Relaxed surfaces of LaAg4Ga2 (Cmmm)

Miller indices refer to the conventional cell with roughly a = 4.4 Å, b = 13.8 Å, c = 4.4 Å. A slab's termination, or an adsorbate's site, needn't be the most stable one. Unless it was free, the lattice is the bulk crystal's, which may come from another functional.

A (041) slab (16 Ag, 8 Ga and 4 La atoms), relaxed in PBEsol:
28
Lattice="4.3984 0 0 -2.1992 11.251 0 0 0 25.2846" pbc="T T F"
Ag -0.001 2.896 8.019
Ag -0.001 0.091 8.129
Ga 0.001 5.532 8.13
La 2.2 7.828 8.627
Ga -0.001 10.125 8.623
Ag 2.2 4.467 9.114
Ag 2.199 1.557 9.184
Ag 0.001 6.3 10.625
Ag 0.001 3.471 10.713
Ga 0 8.909 10.847
La 0 0.073 11.259
Ga 2.2 2.481 11.674
Ag 2.2 5.071 11.937
Ag 2.199 7.945 11.909
Ag -0.001 9.636 13.347
Ag 0 6.762 13.376
Ga 2.198 0.976 13.61
La 0 3.384 14.026
Ga 2.2 5.798 14.438
Ag 2.198 11.236 14.571
Ag 2.199 8.407 14.66
Ag 2.2 1.899 16.101
Ag -0.001 10.24 16.171
Ga 2.2 4.582 16.662
La 0 6.879 16.657
Ag 0.001 3.365 17.155
Ga 2.198 9.175 17.155
Ag 0.001 0.56 17.266

A (010) slab (8 Ag, 4 Ga and 2 La atoms), relaxed in PBEsol:
14
Lattice="4.3984 0 0 0 4.4095 0 0 0 27.8237" pbc="T T F"
Ag 2.199 0 7.923
Ag 0 2.205 7.924
Ga 2.199 2.205 9.211
La 0 0 10.457
Ga 2.199 2.205 11.644
Ag 2.199 0 12.995
Ag 0 2.205 13.017
Ag 0 0 14.829
Ag 2.199 2.205 14.806
Ga 0 2.205 16.18
La 2.199 0 17.367
Ga 0 2.205 18.612
Ag 0 0 19.901
Ag 2.199 2.205 19.9

A (131) slab (16 Ag, 8 Ga and 4 La atoms), relaxed in PBEsol:
28
Lattice="6.2281 0 0 -1.5688 8.4041 0 0 0 24.7664" pbc="T T F"
Ga 3.114 2.376 7.899
Ag 1.612 0.394 8.435
Ag 4.587 0.359 8.452
La -0.012 3.442 8.572
Ag 1.44 6.401 8.653
Ag 4.757 6.458 8.711
Ga 3.112 4.498 9.096
Ga -0.019 0.728 10.416
Ag 3.081 7.113 10.937
Ag 0.017 7.147 10.966
La 3.103 1.768 11.167
Ag 1.571 4.746 11.233
Ag 4.643 4.767 11.22
Ga -0.02 2.78 11.748
Ga 1.557 7.354 13.018
Ag -0.034 5.389 13.534
Ag 3.123 5.368 13.547
La 4.663 8.367 13.6
Ag 1.52 2.988 13.801
Ag 4.684 3.022 13.83
Ga 3.125 1.003 14.351
Ga 4.653 5.637 15.67
Ag 0.097 3.734 16.114
Ag 3.008 3.677 16.055
La 1.549 6.693 16.195
Ag 1.494 1.337 16.332
Ag 4.748 1.372 16.314
Ga 4.652 7.759 16.868

A (150) slab (20 Ag, 10 Ga and 5 La atoms), relaxed in PBEsol:
35
Lattice="4.4095 0 0 0 13.0278 0 0 0 27.073" pbc="T T F"
Ag 0 7.716 8.221
Ga 2.205 8.949 8.613
Ga 2.205 0.617 8.688
Ag 2.205 3.265 8.822
La 0 11.234 8.93
Ag 2.205 6.21 9.048
Ag 0 1.603 9.683
Ag 0 4.54 9.955
Ga 2.205 9.902 10.96
Ag 2.205 12.499 11.059
Ga 2.205 4.857 11.32
La 0 7.493 11.324
Ag 2.205 2.273 11.41
Ag 0 10.707 12.179
Ag 0 0.562 12.411
Ag 2.205 8.857 13.343
Ga 2.205 6.275 13.352
La 0 3.712 13.537
Ga 2.205 1.15 13.721
Ag 2.205 11.596 13.73
Ag 0 6.863 14.662
Ag 0 9.746 14.894
Ag 2.205 5.152 15.663
La 0 12.96 15.749
Ga 2.205 2.567 15.753
Ag 2.205 7.954 16.014
Ga 2.205 10.55 16.113
Ag 0 2.885 17.118
Ag 0 5.822 17.391
Ag 2.205 1.215 18.025
La 0 9.219 18.143
Ag 2.205 4.16 18.251
Ga 2.205 6.808 18.385
Ga 2.205 11.504 18.46
Ag 0 12.736 18.852

A (130) slab (16 Ag, 8 Ga and 4 La atoms), relaxed in PBEsol:
28
Lattice="4.4095 0 0 0 9.6093 0 0 0 28.061" pbc="T T F"
Ag 2.205 1.144 8.05
Ga 2.205 8.155 8.459
Ag 0 2.497 9.209
La 0 5.966 9.284
Ag 0 9.301 9.304
Ga 2.205 3.692 9.677
Ag 2.205 1.168 10.739
Ag 2.205 7.905 11.066
Ga 2.205 5.346 11.592
Ag 0 9.285 12.152
La 0 3.076 12.515
Ag 0 6.411 12.586
Ga 2.205 0.587 13.227
Ag 2.205 7.699 13.892
Ag 2.205 4.93 14.169
Ga 2.205 2.433 14.834
Ag 0 6.218 15.475
La 0 9.553 15.546
Ag 0 3.345 15.909
Ga 2.205 7.283 16.469
Ag 2.205 4.725 16.995
Ag 2.205 1.852 17.322
Ga 2.205 8.937 18.384
Ag 0 3.328 18.757
La 0 6.664 18.777
Ag 0 0.523 18.852
Ga 2.205 4.474 19.602
Ag 2.205 1.876 20.011
